Relaxed structures: amorphous Nb2Ti2O9 on 4H-SiC

The learned potential PET-MAD made the insulator by melting and quenching. DFT then relaxed each cell, the stacks only partly.

A periodic stack with two interfaces, and hydrogen caps where the channel is cut (C120H24Nb14O75Si120Ti14), relaxed in r2SCAN:
367
Lattice="9.2284 5.328 0 -9.2284 5.328 0 0 0 44.4703" pbc="T T T"
Si -1.524 2.688 0.039
Si 1.564 2.706 0.001
Si 4.662 2.691 0.011
Si 0.016 5.309 0.045
Si 3.095 5.318 0.031
Si -1.535 8.01 0.01
Si 1.518 7.998 0.015
C -3.065 1.792 0.623
C 0.021 1.783 0.59
C 3.101 1.791 0.573
C -7.688 4.453 0.61
C -4.627 4.456 0.614
C 4.647 4.458 0.638
C -3.059 7.091 0.595
C -0.009 7.099 0.623
C 3.086 7.116 0.57
C -1.534 4.445 0.657
C 7.697 4.445 0.655
C 1.559 4.454 0.679
Si -3.075 1.777 2.513
Si 0.005 1.775 2.503
Si -7.69 4.444 2.503
Si -4.619 4.443 2.504
Si -1.54 4.44 2.527
Si 1.543 4.441 2.534
Si 4.623 4.442 2.518
Si 7.691 4.44 2.521
Si -6.147 7.105 2.494
Si -3.072 7.099 2.505
Si -0.004 7.103 2.514
Si 3.078 7.106 2.498
C -1.538 0.888 3.142
C 1.538 0.888 3.142
C -6.152 3.552 3.142
C -3.076 3.552 3.142
C 0 3.552 3.142
C 3.076 3.552 3.142
C 6.152 3.552 3.142
C -4.614 6.216 3.142
C -1.538 6.216 3.142
C 1.538 6.216 3.142
C 4.614 6.216 3.142
C 0 8.88 3.142
Si -1.538 0.888 5.036
Si 1.538 0.888 5.036
Si -6.152 3.552 5.036
Si -3.076 3.552 5.036
Si 0 3.552 5.036
Si 3.076 3.552 5.036
Si 6.152 3.552 5.036
Si -4.614 6.216 5.036
Si -1.538 6.216 5.036
Si 1.538 6.216 5.036
Si 4.614 6.216 5.036
Si 0 8.88 5.036
C -3.076 1.776 5.666
C 0 1.776 5.666
C 3.076 1.776 5.666
C -7.69 4.44 5.666
C -4.614 4.44 5.666
C -1.538 4.44 5.666
C 1.538 4.44 5.666
C 4.614 4.44 5.666
C 7.69 4.44 5.666
C -3.076 7.104 5.666
C 0 7.104 5.666
C 3.076 7.104 5.666
Si -3.076 1.776 7.554
Si 0 1.776 7.554
Si 3.076 1.776 7.554
Si -7.69 4.44 7.554
Si -4.614 4.44 7.554
Si -1.538 4.44 7.554
Si 1.538 4.44 7.554
Si 4.614 4.44 7.554
Si 7.69 4.44 7.554
Si -3.076 7.104 7.554
Si 0 7.104 7.554
Si 3.076 7.104 7.554
C 0 0 8.178
C -4.614 2.664 8.178
C -1.538 2.664 8.178
C 1.538 2.664 8.178
C 4.614 2.664 8.178
C -6.152 5.328 8.178
C -3.076 5.328 8.178
C 0 5.328 8.178
C 3.076 5.328 8.178
C 6.152 5.328 8.178
C -1.538 7.992 8.178
C 1.538 7.992 8.178
Si 0 0 10.071
Si -4.614 2.664 10.071
Si -1.538 2.664 10.071
Si 1.538 2.664 10.071
Si 4.614 2.664 10.071
Si -6.152 5.328 10.071
Si -3.076 5.328 10.071
Si 0 5.328 10.071
Si 3.076 5.328 10.071
Si 6.152 5.328 10.071
Si -1.538 7.992 10.071
Si 1.538 7.992 10.071
C -3.076 1.776 10.702
C 0 1.776 10.702
C 3.076 1.776 10.702
C -7.69 4.44 10.702
C -4.614 4.44 10.702
C -1.538 4.44 10.702
C 1.538 4.44 10.702
C 4.614 4.44 10.702
C 7.69 4.44 10.702
C -3.076 7.104 10.702
C 0 7.104 10.702
C 3.076 7.104 10.702
H -3.076 1.776 11.772
H 0 1.776 11.772
H 3.076 1.776 11.772
H -7.69 4.44 11.772
H -4.614 4.44 11.772
H -1.538 4.44 11.772
H 1.538 4.44 11.772
H 4.614 4.44 11.772
H 7.69 4.44 11.772
H -3.076 7.104 11.772
H 0 7.104 11.772
H 3.076 7.104 11.772
H -3.076 1.776 15.632
H 0 1.776 15.632
H 3.076 1.776 15.632
H -7.69 4.44 15.632
H -4.614 4.44 15.632
H -1.538 4.44 15.632
H 1.538 4.44 15.632
H 4.614 4.44 15.632
H 7.69 4.44 15.632
H -3.076 7.104 15.632
H 0 7.104 15.632
H 3.076 7.104 15.632
C -3.076 1.776 16.702
C 0 1.776 16.702
C 3.076 1.776 16.702
C -7.69 4.44 16.702
C -4.614 4.44 16.702
C -1.538 4.44 16.702
C 1.538 4.44 16.702
C 4.614 4.44 16.702
C 7.69 4.44 16.702
C -3.076 7.104 16.702
C 0 7.104 16.702
C 3.076 7.104 16.702
Si 0 0 17.333
Si -4.614 2.664 17.333
Si -1.538 2.664 17.333
Si 1.538 2.664 17.333
Si 4.614 2.664 17.333
Si -6.152 5.328 17.333
Si -3.076 5.328 17.333
Si 0 5.328 17.333
Si 3.076 5.328 17.333
Si 6.152 5.328 17.333
Si -1.538 7.992 17.333
Si 1.538 7.992 17.333
C 0 0 19.227
C -4.614 2.664 19.227
C -1.538 2.664 19.227
C 1.538 2.664 19.227
C 4.614 2.664 19.227
C -6.152 5.328 19.227
C -3.076 5.328 19.227
C 0 5.328 19.227
C 3.076 5.328 19.227
C 6.152 5.328 19.227
C -1.538 7.992 19.227
C 1.538 7.992 19.227
Si -3.076 1.776 19.85
Si 0 1.776 19.85
Si 3.076 1.776 19.85
Si -7.69 4.44 19.85
Si -4.614 4.44 19.85
Si -1.538 4.44 19.85
Si 1.538 4.44 19.85
Si 4.614 4.44 19.85
Si 7.69 4.44 19.85
Si -3.076 7.104 19.85
Si 0 7.104 19.85
Si 3.076 7.104 19.85
C -3.076 1.776 21.738
C 0 1.776 21.738
C 3.076 1.776 21.738
C -7.69 4.44 21.738
C -4.614 4.44 21.738
C -1.538 4.44 21.738
C 1.538 4.44 21.738
C 4.614 4.44 21.738
C 7.69 4.44 21.738
C -3.076 7.104 21.738
C 0 7.104 21.738
C 3.076 7.104 21.738
Si -1.538 0.888 22.369
Si 1.538 0.888 22.369
Si -6.152 3.552 22.369
Si -3.076 3.552 22.369
Si 0 3.552 22.369
Si 3.076 3.552 22.369
Si 6.152 3.552 22.369
Si -4.614 6.216 22.369
Si -1.538 6.216 22.369
Si 1.538 6.216 22.369
Si 4.614 6.216 22.369
Si 0 8.88 22.369
C -1.538 0.888 24.262
C 1.538 0.888 24.262
C -6.152 3.552 24.262
C -3.076 3.552 24.262
C 0 3.552 24.262
C 3.076 3.552 24.262
C 6.152 3.552 24.262
C -4.614 6.216 24.262
C -1.538 6.216 24.262
C 1.538 6.216 24.262
C 4.614 6.216 24.262
C 0 8.88 24.262
Si 0.008 1.771 24.914
Si 3.066 1.769 24.914
Si -7.689 4.446 24.905
Si -4.615 4.438 24.879
Si -1.541 4.434 24.884
Si 1.53 4.438 24.876
Si 4.613 4.429 24.896
Si -3.079 7.103 24.913
Si 0 7.091 24.89
Si 3.076 7.111 24.877
Si 6.144 7.101 24.876
Si -1.537 9.766 24.889
C -4.615 4.428 26.742
C 1.515 4.441 26.732
C 0.006 1.762 26.838
C -7.694 4.441 26.819
C -1.559 4.408 26.772
C 4.599 4.412 26.805
C -6.19 7.078 26.815
C -3.087 7.095 26.842
C -0.01 7.063 26.777
C 3.071 7.121 26.757
C 6.12 7.081 26.755
C -1.545 9.756 26.771
Si -1.573 2.618 27.348
Si 3.046 5.34 27.316
Si -6.121 5.297 27.445
Si -3.091 5.295 27.391
Si -0.027 5.278 27.409
Si 6.137 5.309 27.364
Si -1.526 7.978 27.405
Si 1.523 7.974 27.36
Si 4.602 7.992 27.399
Si -0.018 10.632 27.445
Si 1.538 2.713 27.483
Si -4.666 7.953 27.451
O 2.941 5.446 28.916
O -1.65 2.504 28.997
O -4.6 2.789 29.047
O -3.11 5.149 29.042
O 6.221 5.376 29.013
O -1.308 8.038 29.02
O 1.407 8.062 29
O 1.551 3.015 29.088
O -5.865 5.15 29.086
O -0.118 5.091 29.067
O -4.884 7.796 29.058
O -0.129 10.506 29.127
Nb -4.46 4.345 30.217
Ti 1.93 4.668 30.185
Nb 0.095 8.722 30.197
Ti -1.038 3.836 30.268
Nb 7.319 6.024 30.407
Ti 3.944 2.309 30.83
O -3.416 8.101 31.001
O -0.621 1.988 31.061
O 3.27 3.95 31.126
O -2.651 3.932 31.171
O 2.041 6.301 31.229
O -1.322 9.824 31.331
O 0.391 4.114 31.404
O -4.847 5.734 31.538
O -0.577 7.426 31.495
O 1.473 9.058 31.535
O 2.092 1.669 31.577
O 6.152 6.545 31.733
O -4.959 3.069 31.82
Ti 2.534 7.708 32.112
Nb -2.192 7.968 32.285
Nb 0.733 2.349 32.487
O -2.594 6.301 33.029
O -4.978 7.771 32.96
Nb -3.227 2.706 33.064
O -1.49 3.118 33.369
Ti -4.851 5.872 33.607
O 0.254 0.921 33.697
O 1.706 3.5 33.687
O -0.041 5.516 33.762
O 2.372 7.024 33.841
O -3.702 4.384 33.987
O -2.638 8.864 33.987
O -6.431 5.104 34.087
Nb 1.753 5.299 34.326
Ti -1.719 5.194 34.353
Ti 4.776 3.236 34.46
O 5.429 6.928 34.521
O 3.79 4.796 34.909
Ti -8.083 5.281 34.911
O -4.537 6.919 35.181
O -1.685 6.7 35.46
O -0.026 9.254 35.583
O -1.534 3.995 35.819
O 1.291 5.305 36.091
Nb 5.054 5.972 36.197
Nb -1.584 8.389 36.22
O 1.446 1.056 36.26
O 6.056 4.373 36.377
O -3.189 1.955 37.156
O 3.585 6.044 37.341
Nb -1.871 3.35 37.489
Ti 1.931 5.168 37.796
Ti 1.429 1.829 37.928
O 2.327 3.427 37.917
O -1.344 7.851 37.885
O -0.344 2.453 38.093
O -2.294 4.859 38.358
O 0.433 5.707 38.589
O -7.015 6.017 38.996
Ti -1.13 6.226 39.532
O -2.782 7.253 40.33
O -4.689 4.481 40.547
O 1.579 4.273 40.631
O -0.189 7.349 40.569
O -2.816 2.121 40.692
O 4.7 4.225 40.656
O 7.652 4.527 40.727
O -1.264 4.688 40.661
O 1.432 9.629 40.697
Nb -6.282 5.429 40.827
O -0.1 1.945 40.885
O 3.241 1.947 40.917
Nb -3.011 8.653 41.416
Nb -1.552 1.014 41.492
Nb 3.083 3.741 41.575
Ti 0.014 3.815 41.623
Ti -3.417 3.709 41.667
Ti 0.187 8.771 41.667
O -1.513 2.734 42.84
O -4.461 2.791 42.816
O 4.793 2.83 42.83
O 1.606 2.877 42.836
O -3.079 5.12 42.827
O -6.224 5.324 42.766
O 6.325 5.392 42.824
O -1.586 8.13 42.819
O -0.131 10.575 42.814
O 0.035 5.128 42.906
O 3.134 5.152 42.876
O 1.319 8.042 42.868
Si -6.161 5.336 44.411
Si -4.595 2.689 44.46
Si -3.068 5.301 44.457
Si 6.185 5.349 44.464
Si -0.008 10.647 44.456

A periodic stack with two interfaces, and hydrogen caps where the channel is cut (C120H24Nb14O75Si120Ti14), relaxed in r2SCAN:
367
Lattice="9.2284 5.328 0 -9.2284 5.328 0 0 0 45.7635" pbc="T T T"
Si -1.55 2.667 0.028
Si 4.617 2.666 -0.004
Si -3.086 5.327 0.014
Si 6.208 5.348 0.028
Si -0.002 10.635 0.03
Si 1.544 7.988 0.057
C -0.001 1.769 0.6
C 3.066 1.777 0.581
C -4.636 4.426 0.578
C -1.544 4.445 0.625
C 1.539 4.436 0.636
C 4.618 4.462 0.563
C -3.076 7.107 0.618
C -0.014 7.094 0.564
C 3.069 7.097 0.645
C -3.08 1.781 0.66
C -1.529 9.762 0.676
C 1.531 9.76 0.664
Si -3.078 1.777 2.526
Si 0.001 1.774 2.504
Si 3.073 1.775 2.494
Si -4.62 4.435 2.495
Si -1.537 4.441 2.511
Si 1.539 4.438 2.511
Si 4.614 4.446 2.493
Si -3.074 7.105 2.509
Si -0.005 7.1 2.494
Si 3.077 7.101 2.524
Si -1.535 9.766 2.533
Si 1.537 9.767 2.53
C -1.538 0.888 3.142
C 1.538 0.888 3.142
C -6.152 3.552 3.142
C -3.076 3.552 3.142
C 0 3.552 3.142
C 3.076 3.552 3.142
C 6.152 3.552 3.142
C -4.614 6.216 3.142
C -1.538 6.216 3.142
C 1.538 6.216 3.142
C 4.614 6.216 3.142
C 0 8.88 3.142
Si -1.538 0.888 5.036
Si 1.538 0.888 5.036
Si -6.152 3.552 5.036
Si -3.076 3.552 5.036
Si 0 3.552 5.036
Si 3.076 3.552 5.036
Si 6.152 3.552 5.036
Si -4.614 6.216 5.036
Si -1.538 6.216 5.036
Si 1.538 6.216 5.036
Si 4.614 6.216 5.036
Si 0 8.88 5.036
C -3.076 1.776 5.666
C 0 1.776 5.666
C 3.076 1.776 5.666
C -7.69 4.44 5.666
C -4.614 4.44 5.666
C -1.538 4.44 5.666
C 1.538 4.44 5.666
C 4.614 4.44 5.666
C 7.69 4.44 5.666
C -3.076 7.104 5.666
C 0 7.104 5.666
C 3.076 7.104 5.666
Si -3.076 1.776 7.554
Si 0 1.776 7.554
Si 3.076 1.776 7.554
Si -7.69 4.44 7.554
Si -4.614 4.44 7.554
Si -1.538 4.44 7.554
Si 1.538 4.44 7.554
Si 4.614 4.44 7.554
Si 7.69 4.44 7.554
Si -3.076 7.104 7.554
Si 0 7.104 7.554
Si 3.076 7.104 7.554
C 0 0 8.178
C -4.614 2.664 8.178
C -1.538 2.664 8.178
C 1.538 2.664 8.178
C 4.614 2.664 8.178
C -6.152 5.328 8.178
C -3.076 5.328 8.178
C 0 5.328 8.178
C 3.076 5.328 8.178
C 6.152 5.328 8.178
C -1.538 7.992 8.178
C 1.538 7.992 8.178
Si 0 0 10.071
Si -4.614 2.664 10.071
Si -1.538 2.664 10.071
Si 1.538 2.664 10.071
Si 4.614 2.664 10.071
Si -6.152 5.328 10.071
Si -3.076 5.328 10.071
Si 0 5.328 10.071
Si 3.076 5.328 10.071
Si 6.152 5.328 10.071
Si -1.538 7.992 10.071
Si 1.538 7.992 10.071
C -3.076 1.776 10.702
C 0 1.776 10.702
C 3.076 1.776 10.702
C -7.69 4.44 10.702
C -4.614 4.44 10.702
C -1.538 4.44 10.702
C 1.538 4.44 10.702
C 4.614 4.44 10.702
C 7.69 4.44 10.702
C -3.076 7.104 10.702
C 0 7.104 10.702
C 3.076 7.104 10.702
H -3.076 1.776 11.772
H 0 1.776 11.772
H 3.076 1.776 11.772
H -7.69 4.44 11.772
H -4.614 4.44 11.772
H -1.538 4.44 11.772
H 1.538 4.44 11.772
H 4.614 4.44 11.772
H 7.69 4.44 11.772
H -3.076 7.104 11.772
H 0 7.104 11.772
H 3.076 7.104 11.772
H -3.076 1.776 15.632
H 0 1.776 15.632
H 3.076 1.776 15.632
H -7.69 4.44 15.632
H -4.614 4.44 15.632
H -1.538 4.44 15.632
H 1.538 4.44 15.632
H 4.614 4.44 15.632
H 7.69 4.44 15.632
H -3.076 7.104 15.632
H 0 7.104 15.632
H 3.076 7.104 15.632
C -3.076 1.776 16.702
C 0 1.776 16.702
C 3.076 1.776 16.702
C -7.69 4.44 16.702
C -4.614 4.44 16.702
C -1.538 4.44 16.702
C 1.538 4.44 16.702
C 4.614 4.44 16.702
C 7.69 4.44 16.702
C -3.076 7.104 16.702
C 0 7.104 16.702
C 3.076 7.104 16.702
Si 0 0 17.333
Si -4.614 2.664 17.333
Si -1.538 2.664 17.333
Si 1.538 2.664 17.333
Si 4.614 2.664 17.333
Si -6.152 5.328 17.333
Si -3.076 5.328 17.333
Si 0 5.328 17.333
Si 3.076 5.328 17.333
Si 6.152 5.328 17.333
Si -1.538 7.992 17.333
Si 1.538 7.992 17.333
C 0 0 19.227
C -4.614 2.664 19.227
C -1.538 2.664 19.227
C 1.538 2.664 19.227
C 4.614 2.664 19.227
C -6.152 5.328 19.227
C -3.076 5.328 19.227
C 0 5.328 19.227
C 3.076 5.328 19.227
C 6.152 5.328 19.227
C -1.538 7.992 19.227
C 1.538 7.992 19.227
Si -3.076 1.776 19.85
Si 0 1.776 19.85
Si 3.076 1.776 19.85
Si -7.69 4.44 19.85
Si -4.614 4.44 19.85
Si -1.538 4.44 19.85
Si 1.538 4.44 19.85
Si 4.614 4.44 19.85
Si 7.69 4.44 19.85
Si -3.076 7.104 19.85
Si 0 7.104 19.85
Si 3.076 7.104 19.85
C -3.076 1.776 21.738
C 0 1.776 21.738
C 3.076 1.776 21.738
C -7.69 4.44 21.738
C -4.614 4.44 21.738
C -1.538 4.44 21.738
C 1.538 4.44 21.738
C 4.614 4.44 21.738
C 7.69 4.44 21.738
C -3.076 7.104 21.738
C 0 7.104 21.738
C 3.076 7.104 21.738
Si -1.538 0.888 22.369
Si 1.538 0.888 22.369
Si -6.152 3.552 22.369
Si -3.076 3.552 22.369
Si 0 3.552 22.369
Si 3.076 3.552 22.369
Si 6.152 3.552 22.369
Si -4.614 6.216 22.369
Si -1.538 6.216 22.369
Si 1.538 6.216 22.369
Si 4.614 6.216 22.369
Si 0 8.88 22.369
C -1.538 0.888 24.262
C 1.538 0.888 24.262
C -6.152 3.552 24.262
C -3.076 3.552 24.262
C 0 3.552 24.262
C 3.076 3.552 24.262
C 6.152 3.552 24.262
C -4.614 6.216 24.262
C -1.538 6.216 24.262
C 1.538 6.216 24.262
C 4.614 6.216 24.262
C 0 8.88 24.262
Si -3.073 1.776 24.922
Si 0.001 1.774 24.877
Si -4.615 4.44 24.883
Si -1.54 4.439 24.91
Si 1.543 4.444 24.918
Si 4.614 4.441 24.908
Si -6.154 7.099 24.865
Si -3.071 7.098 24.912
Si 0 7.108 24.884
Si 3.076 7.106 24.884
Si -1.536 9.765 24.88
Si 1.537 9.763 24.873
C 0.012 1.769 26.744
C -6.156 7.092 26.72
C 1.536 9.753 26.75
C -4.62 4.441 26.758
C -1.538 4.439 26.818
C 4.622 4.44 26.825
C -3.063 7.09 26.836
C 0.003 7.118 26.759
C 3.079 7.113 26.76
C -1.527 9.764 26.753
C -3.066 1.778 26.865
C 1.553 4.452 26.86
Si -6.167 5.321 27.348
Si 1.55 2.637 27.371
Si -4.635 2.684 27.408
Si -1.485 2.661 27.446
Si -9.218 5.323 27.352
Si -3.099 5.292 27.446
Si 6.189 5.3 27.422
Si -0.011 5.36 27.417
Si -4.635 7.963 27.378
Si -1.52 8.007 27.418
Si 1.544 7.988 27.381
Si 3.109 5.375 27.454
O 1.583 2.458 29.009
O -4.793 2.787 29.046
O -9.181 5.306 29.003
O -6.261 5.311 28.992
O -0.073 5.594 29.033
O -4.81 7.824 28.983
O -1.224 2.64 29.061
O -3.249 5.11 29.084
O 6.352 5.135 29.06
O 3.247 5.652 29.09
O 1.542 7.996 29.058
O -1.387 8.102 29.071
Ti 3.162 1.881 30.161
Ti -0.068 7.023 30.18
Ti 0.027 2.006 30.287
Ti -7.742 4.528 30.263
Nb 7.402 4.502 30.521
Nb 3.324 7.009 30.47
Nb -4.262 4.434 30.573
O -7.669 6.185 30.974
O 2.946 8.927 31.031
O -0.02 8.976 31.004
O -1.092 0.816 31.142
O -5.047 6.06 31.126
O 3.324 3.41 31.225
O 1.497 6.389 31.162
O -4.104 2.45 31.294
O 0.602 3.368 31.362
O -2.871 8.296 31.415
O -1.085 6.475 31.531
O 6.033 5.214 31.793
O -3.061 4.809 31.89
O 3.672 5.872 31.966
Nb 1.675 4.637 32.325
Nb 4.738 3.886 32.498
Nb -2.515 6.694 32.748
Nb 5.572 6.962 33.032
O -4.18 7.571 33.355
O 0.333 4.766 33.542
O -1.934 2.405 33.61
O 2.955 4.05 33.561
O -1.592 7.742 34.022
O 4.444 7.784 34.017
O 5.237 5.183 34.075
O -2.157 5.398 34.258
Nb -1.217 3.782 34.661
Ti 4.24 5.155 35.716
Ti -1.704 6.999 35.749
O 0.246 3.303 35.791
O 2.444 5.207 35.954
O -2.383 3.592 36.136
O -0.34 5.934 36.341
O -3.212 6.282 36.543
Ti 0.951 4.704 36.749
O 4.71 6.598 36.652
O 4.923 3.867 36.754
O -1.663 8.456 36.875
Ti -3.211 4.663 37.351
O -4.826 3.954 37.779
Ti 4.099 7.515 38.099
Nb 6.236 3.6 38.164
O 1.315 4.467 38.539
O 2.462 6.914 38.569
O -2.11 4.767 38.806
O 6.981 4.965 39.143
O -2.848 7.419 39.264
O 5.321 7.074 39.394
O 4.646 4.186 39.463
O 0.056 6.752 39.75
Nb 1.605 5.731 39.919
Ti -1.67 6.168 39.852
Nb 5.468 5.511 40.416
O 3.357 6.046 40.743
O 0.664 4.171 41.159
O -1.935 5.872 41.588
O 6.124 3.75 41.808
O 7.328 6.094 41.819
O -4.658 6.33 41.822
O -3.278 3.394 41.942
O 2.884 8.677 42.014
O 0.086 9.371 41.965
O 3.072 3.642 42.094
O 1.48 6.246 42.09
O 4.958 6.175 42.27
Ti 4.57 2.748 42.354
Ti -3.373 5.151 42.394
Nb 3.2 6.929 42.616
Nb -1.527 9.713 42.828
Nb 1.338 4.323 42.85
Ti -2.825 1.955 42.963
Ti 1.629 9.555 43.102
O 1.45 2.8 44.089
O 0.068 5.131 44.104
O -6.421 5.251 44.105
O 2.865 5.459 44.092
O 4.607 7.718 44.121
O -4.557 8.004 44.135
O -1.601 8.254 44.108
O 0.046 10.455 44.147
O -1.646 2.658 44.164
O -3.121 5.343 44.154
O 6.516 5.459 44.177
O 1.667 8.042 44.152
Si 1.521 2.676 45.723
Si -6.19 5.322 45.738
Si -0.002 5.294 45.73
Si 3.045 5.342 45.749
Si -1.556 8.019 45.744
Si 4.608 7.951 45.758
